Relaxed point defects in NaTl4In5Se10 (R-3m)

Each is one defect in a periodic cell, named by the atoms that it adds and removes. Nearby atoms may have rearranged, and its site needn't be the most stable one. Unless it was free, the lattice is the bulk crystal's, which may come from another functional.

One interstitial Tl atom (In80Na16Se160Tl65, charge +1), relaxed in r2SCAN+rVV10:
321
Lattice="-16.0401 0 0 -8.02 -13.8911 0 -8.02 4.6304 37.4284" pbc="T T T"
Se -14.033 -8.102 1.836
Se -10.016 -8.104 1.84
Se -16.049 -4.623 1.849
Se -12.025 -4.626 1.838
Se -20.047 -11.573 1.883
Se -16.041 -11.578 1.873
Se -12.027 -11.586 1.851
Se -8.015 -11.579 1.874
Se -18.05 -8.1 1.873
Se -6.006 -8.1 1.878
Se -8.006 -4.623 1.86
Se -4.01 -4.624 1.881
Se -14.037 -1.15 1.87
Se -10.019 -1.151 1.873
Se -6.009 -1.159 1.879
Se -2.007 -1.158 1.875
In -22.055 -12.736 3.414
In -18.05 -12.735 3.417
In -14.035 -12.734 3.399
In -10.033 -12.736 3.4
In -20.052 -9.264 3.417
In -16.04 -9.26 3.39
In -12.031 -9.267 3.364
In -8.022 -9.262 3.393
In -18.045 -5.787 3.401
In -14.041 -5.788 3.361
In -10.024 -5.791 3.369
In -6.018 -5.788 3.409
In -16.044 -2.322 3.397
In -12.033 -2.32 3.389
In -8.022 -2.319 3.404
In -4.012 -2.316 3.42
Se -22.073 -10.418 4.945
Se -18.039 -10.416 4.945
Se -14.031 -10.409 4.912
Se -10.042 -10.41 4.912
Se -20.053 -6.946 4.944
Se -16.03 -6.946 4.911
Se -12.04 -6.95 4.888
Se -8.043 -6.948 4.919
Se -18.042 -3.48 4.943
Se -14.036 -3.492 4.909
Se -10.04 -3.492 4.915
Se -16.051 -0.007 4.933
Se -12.038 -0.019 4.945
Se -8.022 -0.004 4.941
Se -4.017 0.005 4.944
Se -6.027 -3.478 4.95
Tl -24.1 -11.569 7.182
Tl -20.053 -11.578 7.175
Tl -16.01 -11.567 7.191
Tl -12.035 -11.555 7.198
Tl -22.083 -8.079 7.187
Tl -18.022 -8.079 7.19
Tl -14.032 -8.096 7.164
Tl -10.053 -8.099 7.16
Tl -20.048 -4.616 7.221
Tl -16.027 -4.64 7.193
Tl -12.045 -4.648 7.158
Tl -8.042 -4.639 7.196
Tl -18.06 -1.162 7.215
Tl -14.052 -1.192 7.182
Tl -10.019 -1.189 7.187
Tl -6.007 -1.159 7.224
Se -20.053 -9.215 9.408
Se -14.084 1.135 9.399
Se -9.988 1.14 9.412
Se -16.025 -9.249 9.505
Se -12.044 -9.236 9.543
Se -8.053 -9.247 9.478
Se -22.072 -5.756 9.506
Se -18.035 -5.762 9.516
Se -14.025 -5.806 9.537
Se -10.054 -5.799 9.53
Se -16.063 -2.339 9.513
Se -12.039 -2.342 9.478
Se -8.005 -2.337 9.509
Se -18.081 1.158 9.515
Se -5.992 1.161 9.522
Se -20.053 -2.312 9.563
In -22.061 -10.424 10.915
In -18.065 -10.426 10.937
In -12.042 0.005 10.914
In -14.028 -10.412 11.038
In -10.056 -10.407 11.021
In -20.059 -6.93 10.979
In -16.033 -6.936 11.031
In -8.051 -6.931 11.01
In -14.047 -3.502 11.016
In -10.032 -3.5 11.012
In -16.064 -0.008 10.983
In -8.012 -0.01 10.986
In -12.044 -6.946 11.116
In -18.055 -3.475 11.076
In -6.019 -3.471 11.073
In -4.019 -0.002 11.077
Se -20.073 -11.587 12.371
Se -24.065 -11.568 12.502
Se -16.07 -11.577 12.521
Se -22.084 -8.119 12.483
Se -18.06 -8.123 12.514
Se -14.034 -1.165 12.496
Se -10.056 -1.169 12.485
Se -12.04 -11.574 12.598
Se -14.073 -8.122 12.615
Se -10.016 -8.117 12.6
Se -20.063 -4.659 12.599
Se -16.049 -4.636 12.595
Se -12.041 -4.606 12.6
Se -8.034 -4.635 12.589
Se -18.037 -1.151 12.6
Se -6.046 -1.152 12.603
Tl -14.507 0.883 14.647
Tl -20.097 -8.636 14.664
Tl -9.528 0.818 14.667
Tl -24 -9.296 14.921
Tl -16.117 -9.302 14.928
Tl -12.032 -9.251 14.909
Tl -14.031 -5.79 14.907
Tl -10.036 -5.789 14.902
Tl -22.106 -5.737 14.914
Tl -18 -5.743 14.913
Tl -16.051 -2.367 14.907
Tl -8.005 -2.373 14.914
Tl -20.049 -2.313 14.876
Tl -12.036 -2.242 14.921
Tl -18.096 1.18 14.905
Tl -5.962 1.179 14.913
Tl -20.016 -11.536 15.557
Se -26.04 -10.41 17.198
Se -14.048 -10.413 17.203
Se -24.044 -6.951 17.204
Se -16.048 -6.95 17.204
Se -12.026 -6.937 17.179
Se -22.057 -3.468 17.183
Se -18.038 -3.466 17.182
Se -14.019 -3.447 17.197
Se -10.028 -3.445 17.199
Se -20.044 0.009 17.18
Se -20.04 -6.916 17.287
Se -16.04 0.007 17.253
Se -7.998 0.008 17.278
Se -22.058 -10.396 17.364
Se -18.02 -10.395 17.377
Se -12.019 0.002 17.358
In -12.025 -11.565 18.713
In -14.028 -8.096 18.72
In -10.029 -8.095 18.724
In -16.031 -4.627 18.714
In -12.026 -4.629 18.722
In -8.027 -4.627 18.717
In -22.044 -1.155 18.745
In -18.046 -1.154 18.733
In -22.06 -8.067 18.816
In -18.034 -8.066 18.822
In -20.048 -4.611 18.752
In -14.054 -1.169 18.797
In -10.001 -1.171 18.808
In -16.065 2.312 18.803
In -7.987 2.316 18.821
In -12.027 2.322 19.015
Se -12.03 -9.256 20.23
Se -14.032 -5.785 20.228
Se -10.028 -5.786 20.235
Se -20.049 -2.309 20.234
Se -24.097 -9.242 20.299
Se -16 -9.235 20.309
Se -22.071 -5.753 20.277
Se -18.03 -5.752 20.278
Se -16.058 -2.334 20.261
Se -12.034 -2.349 20.292
Se -8.001 -2.337 20.272
Se -18.073 1.154 20.263
Se -5.98 1.157 20.275
Se -20.053 -9.201 20.382
Se -14.085 1.13 20.366
Se -9.978 1.129 20.377
Tl -12.028 -6.945 22.545
Tl -26.088 -10.42 22.568
Tl -22.077 -10.407 22.599
Tl -18.014 -10.401 22.604
Tl -14.008 -10.414 22.57
Tl -24.07 -6.928 22.567
Tl -20.044 -6.888 22.614
Tl -16.024 -6.921 22.571
Tl -22.042 -3.459 22.617
Tl -18.05 -3.456 22.616
Tl -14.047 -3.489 22.566
Tl -10.016 -3.485 22.562
Tl -20.042 -0.011 22.62
Tl -16.083 -0.027 22.609
Tl -12.03 -0.025 22.6
Tl -7.969 -0.024 22.614
Se -26.062 -8.102 24.843
Se -22.048 -8.087 24.839
Se -18.036 -8.087 24.848
Se -14.026 -8.098 24.846
Se -12.026 -4.63 24.838
Se -14.041 -1.162 24.846
Se -10.006 -1.159 24.842
Se -16.047 2.309 24.843
Se -12.021 2.318 24.827
Se -8 2.31 24.847
Se -24.043 -4.621 24.858
Se -20.042 -4.61 24.891
Se -16.047 -4.619 24.867
Se -22.034 -1.159 24.897
Se -18.052 -1.161 24.901
Se -20.044 2.301 24.869
In -28.067 -9.26 26.384
In -24.057 -9.263 26.371
In -20.047 -9.261 26.367
In -16.034 -9.263 26.376
In -26.066 -5.789 26.377
In -22.055 -5.789 26.395
In -18.04 -5.788 26.406
In -14.03 -5.788 26.378
In -24.059 -2.319 26.401
In -20.048 -2.317 26.443
In -16.035 -2.318 26.408
In -12.026 -2.319 26.371
In -22.051 1.161 26.41
In -18.043 1.161 26.405
In -14.032 1.157 26.365
In -10.019 1.156 26.366
Se -26.06 -10.411 27.905
Se -22.053 -10.423 27.883
Se -18.046 -10.422 27.885
Se -14.036 -10.413 27.911
Se -24.066 -6.956 27.896
Se -20.052 -6.96 27.906
Se -16.034 -6.956 27.904
Se -12.028 -6.949 27.899
Se -22.067 -3.485 27.937
Se -18.038 -3.482 27.944
Se -14.024 -3.478 27.904
Se -10.032 -3.479 27.901
Se -20.05 0.004 27.943
Se -16.03 0.002 27.909
Se -12.03 -0.004 27.881
Se -8.029 -0.002 27.911
Tl -26.066 -8.102 30.204
Tl -22.058 -8.113 30.195
Tl -18.041 -8.111 30.194
Tl -14.027 -8.103 30.207
Tl -24.071 -4.644 30.206
Tl -20.05 -4.644 30.208
Tl -16.021 -4.642 30.21
Tl -12.027 -4.639 30.207
Tl -22.059 -1.16 30.206
Tl -18.032 -1.156 30.211
Tl -14.026 -1.162 30.196
Tl -10.03 -1.163 30.198
Tl -20.045 2.328 30.208
Tl -16.033 2.319 30.197
Tl -12.029 2.31 30.185
Tl -8.022 2.317 30.197
Se -28.06 -9.254 32.478
Se -24.056 -9.26 32.476
Se -20.041 -9.263 32.461
Se -16.029 -9.26 32.472
Se -26.063 -5.793 32.48
Se -22.052 -5.795 32.466
Se -18.031 -5.793 32.466
Se -14.02 -5.791 32.481
Se -24.056 -2.32 32.467
Se -20.041 -2.317 32.465
Se -16.024 -2.318 32.469
Se -12.022 -2.321 32.476
Se -22.047 1.161 32.467
Se -18.033 1.163 32.467
Se -14.026 1.155 32.463
Se -10.018 1.156 32.462
In -20.043 -6.952 33.988
In -28.064 -6.949 34.013
In -24.057 -6.948 34.003
In -16.032 -6.949 34.002
In -26.058 -3.479 34.003
In -22.051 -3.479 33.994
In -18.036 -3.478 33.994
In -14.028 -3.478 34.005
In -24.056 -0.004 33.991
In -20.042 -0.002 33.994
In -16.032 -0.003 33.991
In -12.024 -0.002 33.994
In -22.046 3.472 34
In -18.042 3.47 34.003
In -14.026 3.467 33.992
In -10.02 3.468 33.993
Se -30.077 -8.11 35.543
Se -26.062 -8.112 35.545
Se -22.054 -8.114 35.53
Se -18.046 -8.113 35.528
Se -28.07 -4.635 35.544
Se -24.058 -4.636 35.538
Se -20.048 -4.641 35.524
Se -16.04 -4.637 35.536
Se -26.067 -1.162 35.532
Se -22.055 -1.164 35.525
Se -18.041 -1.165 35.526
Se -14.033 -1.161 35.532
Se -24.062 2.309 35.529
Se -20.051 2.306 35.536
Se -16.036 2.309 35.531
Se -12.029 2.308 35.531
Na -28.071 -9.261 37.417
Na -26.066 -5.788 37.417
Na -22.054 -5.798 37.401
Na -18.04 -5.798 37.402
Na -14.034 -5.789 37.419
Na -24.068 -2.315 37.404
Na -20.042 -2.321 37.392
Na -16.029 -2.316 37.405
Na -12.033 -2.312 37.413
Na -22.06 1.16 37.404
Na -18.036 1.158 37.403
Na -14.03 1.158 37.407
Na -10.032 1.159 37.406
Na -16.035 4.626 37.411
Na -12.028 4.623 37.405
Na -8.024 4.629 37.41

One interstitial In atom (In81Na16Se160Tl64, charge +3), relaxed in r2SCAN+rVV10:
321
Lattice="-16.0401 0 0 -8.02 -13.8911 0 -8.02 4.6304 37.4284" pbc="T T T"
Se -14.028 -8.101 1.848
Se -20.043 -11.574 1.889
Se -16.037 -11.579 1.866
Se -12.017 -11.581 1.866
Se -8.009 -11.574 1.887
Se -18.047 -8.1 1.865
Se -10.009 -8.101 1.865
Se -6.008 -8.097 1.885
Se -16.038 -4.619 1.864
Se -12.019 -4.62 1.863
Se -8.01 -4.626 1.876
Se -4.005 -4.626 1.875
Se -14.026 -1.152 1.887
Se -10.016 -1.156 1.885
Se -6.008 -1.155 1.875
Se -1.998 -1.155 1.882
In -22.051 -12.733 3.413
In -18.038 -12.734 3.407
In -14.031 -12.739 3.387
In -10.022 -12.735 3.405
In -20.046 -9.258 3.405
In -16.039 -9.262 3.37
In -12.023 -9.263 3.37
In -8.016 -9.259 3.404
In -18.047 -5.785 3.385
In -14.031 -5.786 3.367
In -10.018 -5.786 3.385
In -6.012 -5.784 3.408
In -16.037 -2.316 3.403
In -12.025 -2.318 3.404
In -8.013 -2.317 3.406
In -4.009 -2.317 3.403
Se -22.054 -10.413 4.947
Se -18.034 -10.412 4.936
Se -14.033 -10.418 4.903
Se -10.035 -10.416 4.933
Se -12.035 -6.95 4.904
Se -20.046 -6.943 4.941
Se -16.037 -6.947 4.901
Se -8.026 -6.943 4.94
Se -18.047 -3.478 4.938
Se -14.036 -3.487 4.932
Se -10.024 -3.482 4.94
Se -6.012 -3.473 4.942
Se -16.044 -0.005 4.947
Se -12.024 -0.005 4.948
Se -8.014 -0.001 4.942
Se -4.013 -0.002 4.94
Tl -14.039 -8.104 7.072
Tl -24.072 -11.564 7.151
Tl -20.032 -11.564 7.152
Tl -16.005 -11.565 7.158
Tl -12.058 -11.572 7.151
Tl -22.055 -8.073 7.17
Tl -18.02 -8.072 7.159
Tl -10.046 -8.079 7.155
Tl -16.052 -4.656 7.152
Tl -12.02 -4.659 7.155
Tl -20.05 -4.623 7.209
Tl -8.01 -4.623 7.205
Tl -18.061 -1.167 7.171
Tl -14.032 -1.175 7.152
Tl -10.002 -1.17 7.172
Tl -6.009 -1.159 7.212
Se -18.003 -12.713 9.474
Se -10.061 -12.705 9.481
Se -20.016 -9.225 9.474
Se -15.982 -9.22 9.482
Se -12.106 -9.224 9.469
Se -8.055 -9.233 9.479
Se -14.047 -5.863 9.47
Se -18.05 -5.776 9.538
Se -10.014 -5.777 9.514
Se -16.039 -2.354 9.482
Se -12.028 -2.353 9.48
Se -20.051 -2.31 9.549
Se -8.015 -2.313 9.55
Se -14.033 1.163 9.458
Se -6.014 1.158 9.536
Se -22.055 -5.775 9.551
In -22.053 -10.364 10.892
In -17.949 -10.357 10.909
In -10.137 -10.352 10.904
In -14.038 -3.594 10.905
In -16.085 -0.022 10.895
In -11.986 -0.018 10.893
In -12.034 -6.944 11.021
In -8.03 -6.929 11.048
In -10.019 -3.483 11.048
In -14.045 -10.425 11.055
In -20.056 -6.926 11.054
In -16.057 -6.94 11.054
In -18.059 -3.474 11.059
In -6.018 -3.469 11.076
In -8.012 -0.006 11.052
In -4.025 -0.002 11.054
Se -24.079 -11.566 12.466
Se -20.027 -11.558 12.454
Se -10.053 -8.117 12.543
Se -12.058 -4.646 12.54
Se -14.039 -1.176 12.466
Se -16.07 -11.576 12.564
Se -12.017 -11.567 12.564
Se -22.07 -8.15 12.559
Se -18.064 -8.121 12.566
Se -14.063 -8.111 12.607
Se -20.058 -4.629 12.62
Se -16.029 -4.614 12.568
Se -8.033 -4.634 12.616
Se -6.023 -1.157 12.617
Se -18.01 -1.131 12.56
Se -10.078 -1.141 12.56
Tl -14.04 1.159 13.851
Tl -24.129 -9.245 14.838
Tl -12.055 -2.384 14.833
Tl -20.047 -9.251 14.851
Tl -16.079 -9.278 14.859
Tl -12.045 -9.256 14.865
Tl -22.058 -5.81 14.881
Tl -18.052 -5.777 14.894
Tl -14.041 -5.79 14.869
Tl -10.028 -5.786 14.9
Tl -20.031 -2.298 14.879
Tl -16.026 -2.317 14.86
Tl -8.045 -2.3 14.881
Tl -18.046 1.184 14.864
Tl -10.018 1.162 14.854
Tl -6.014 1.153 14.894
In -13.906 1.225 16.534
Se -26.075 -10.418 17.24
Se -14.054 -10.412 17.173
Se -22.142 -10.229 17.18
Se -24.03 -6.977 17.233
Se -20.073 -6.974 17.242
Se -16.047 -6.958 17.17
Se -12.033 -6.943 17.177
Se -22.05 -3.466 17.177
Se -14.047 -3.467 17.245
Se -18.016 -3.416 17.224
Se -10.04 -3.426 17.235
Se -11.908 -0.183 17.174
Se -19.99 0.004 17.224
Se -16.063 -0.001 17.2
Se -8.058 0 17.243
Se -18.141 -10.47 17.29
In -12.061 -11.569 18.741
In -18.032 -8.076 18.744
In -14.042 -8.104 18.723
In -10.048 -8.081 18.745
In -16.051 -4.656 18.74
In -12.025 -4.657 18.742
In -20.042 -4.623 18.716
In -8.029 -4.633 18.715
In -22.047 -1.151 18.716
In -7.994 2.317 18.745
In -24.186 -11.49 18.864
In -22.057 -7.937 18.939
In -14.02 -1.308 18.881
In -18.169 -1.227 18.913
In -9.883 -1.238 18.942
In -19.889 -11.475 19.055
Se -14.006 1.172 20.115
Se -16.052 -9.266 20.249
Se -12.047 -9.261 20.255
Se -24.062 -9.218 20.328
Se -18.05 -5.776 20.255
Se -14.045 -5.8 20.254
Se -10.027 -5.789 20.258
Se -22.06 -5.674 20.328
Se -20.128 -2.36 20.318
Se -7.924 -2.376 20.328
Se -16.076 -2.312 20.316
Se -11.991 -2.344 20.335
Se -18.061 1.128 20.312
Se -6.008 1.148 20.257
Se -20.069 -9.171 20.377
Se -9.962 1.102 20.375
Tl -26.094 -10.407 22.64
Tl -14.038 -10.421 22.587
Tl -24.068 -6.904 22.645
Tl -16.044 -6.946 22.588
Tl -12.033 -6.947 22.581
Tl -14.039 -3.506 22.642
Tl -9.99 -3.504 22.646
Tl -20.072 -0.005 22.649
Tl -22.067 -10.442 22.673
Tl -18.009 -10.395 22.682
Tl -20.039 -6.877 22.679
Tl -22.036 -3.464 22.745
Tl -18.063 -3.491 22.651
Tl -16.014 0.017 22.665
Tl -12.055 -0.001 22.673
Tl -7.958 -0.025 22.676
Se -22.049 -8.108 24.846
Se -14.035 -8.105 24.847
Se -10.025 -1.154 24.847
Se -26.061 -8.1 24.853
Se -18.045 -8.095 24.868
Se -24.047 -4.625 24.892
Se -20.039 -4.618 24.91
Se -16.044 -4.633 24.865
Se -12.023 -4.629 24.854
Se -22.039 -1.155 24.906
Se -14.034 -1.168 24.87
Se -18.027 -1.148 24.852
Se -20.054 2.313 24.864
Se -16.047 2.321 24.87
Se -12.023 2.319 24.865
Se -8.012 2.311 24.866
In -28.075 -9.26 26.397
In -24.066 -9.26 26.406
In -20.05 -9.263 26.409
In -16.037 -9.261 26.404
In -26.072 -5.795 26.414
In -22.054 -5.794 26.434
In -18.035 -5.792 26.436
In -14.035 -5.797 26.394
In -24.062 -2.316 26.435
In -20.041 -2.312 26.447
In -16.038 -2.321 26.413
In -12.031 -2.324 26.407
In -22.053 1.163 26.433
In -18.048 1.159 26.41
In -14.038 1.153 26.415
In -10.025 1.154 26.406
Se -26.075 -10.418 27.913
Se -22.06 -10.422 27.91
Se -18.045 -10.424 27.912
Se -14.038 -10.418 27.918
Se -24.065 -6.958 27.916
Se -20.056 -6.959 27.924
Se -16.037 -6.955 27.919
Se -12.036 -6.952 27.908
Se -22.059 -3.478 27.944
Se -18.038 -3.471 27.931
Se -14.036 -3.488 27.912
Se -10.034 -3.478 27.916
Se -20.042 0 27.929
Se -16.044 -0.005 27.915
Se -12.032 -0.009 27.909
Se -8.031 -0.004 27.923
Tl -26.072 -8.109 30.237
Tl -22.061 -8.111 30.242
Tl -18.044 -8.112 30.237
Tl -14.033 -8.107 30.244
Tl -24.067 -4.638 30.242
Tl -20.049 -4.639 30.244
Tl -16.035 -4.64 30.242
Tl -12.035 -4.639 30.237
Tl -22.058 -1.159 30.244
Tl -18.041 -1.158 30.25
Tl -14.039 -1.168 30.229
Tl -10.033 -1.163 30.241
Tl -20.051 2.317 30.241
Tl -16.046 2.313 30.23
Tl -12.034 2.31 30.228
Tl -8.023 2.313 30.238
Se -28.067 -9.262 32.486
Se -24.061 -9.263 32.482
Se -20.047 -9.264 32.479
Se -16.035 -9.262 32.48
Se -26.065 -5.792 32.487
Se -22.053 -5.79 32.481
Se -18.039 -5.792 32.485
Se -14.031 -5.792 32.485
Se -24.058 -2.318 32.481
Se -20.047 -2.318 32.481
Se -16.035 -2.321 32.484
Se -12.029 -2.321 32.482
Se -22.052 1.159 32.485
Se -18.044 1.159 32.484
Se -14.034 1.154 32.478
Se -10.023 1.156 32.479
In -24.061 -6.951 34.014
In -20.05 -6.951 34.012
In -16.039 -6.951 34.015
In -28.071 -6.95 34.018
In -26.067 -3.478 34.014
In -22.055 -3.477 34.014
In -18.045 -3.478 34.013
In -14.034 -3.478 34.017
In -24.061 -0.003 34.012
In -20.05 -0.004 34.014
In -16.04 -0.004 34.011
In -12.031 -0.005 34.008
In -22.056 3.469 34.015
In -18.045 3.469 34.018
In -14.036 3.468 34.007
In -10.024 3.468 34.01
Se -30.08 -8.111 35.545
Se -26.071 -8.111 35.546
Se -22.059 -8.113 35.539
Se -18.049 -8.113 35.541
Se -28.076 -4.638 35.546
Se -24.065 -4.638 35.541
Se -20.053 -4.639 35.541
Se -16.043 -4.639 35.544
Se -26.071 -1.164 35.539
Se -22.061 -1.164 35.541
Se -18.048 -1.164 35.541
Se -14.04 -1.162 35.541
Se -24.067 2.309 35.542
Se -20.055 2.309 35.544
Se -16.043 2.307 35.542
Se -12.036 2.307 35.537
Na -26.07 -5.789 37.413
Na -22.052 -5.796 37.406
Na -18.038 -5.794 37.41
Na -14.035 -5.788 37.422
Na -24.066 -2.313 37.408
Na -20.045 -2.315 37.406
Na -16.035 -2.316 37.409
Na -12.036 -2.313 37.411
Na -22.058 1.163 37.41
Na -18.042 1.16 37.409
Na -14.036 1.158 37.409
Na -10.03 1.162 37.409
Na -20.051 4.63 37.421
Na -16.042 4.627 37.411
Na -12.026 4.623 37.408
Na -8.021 4.63 37.42
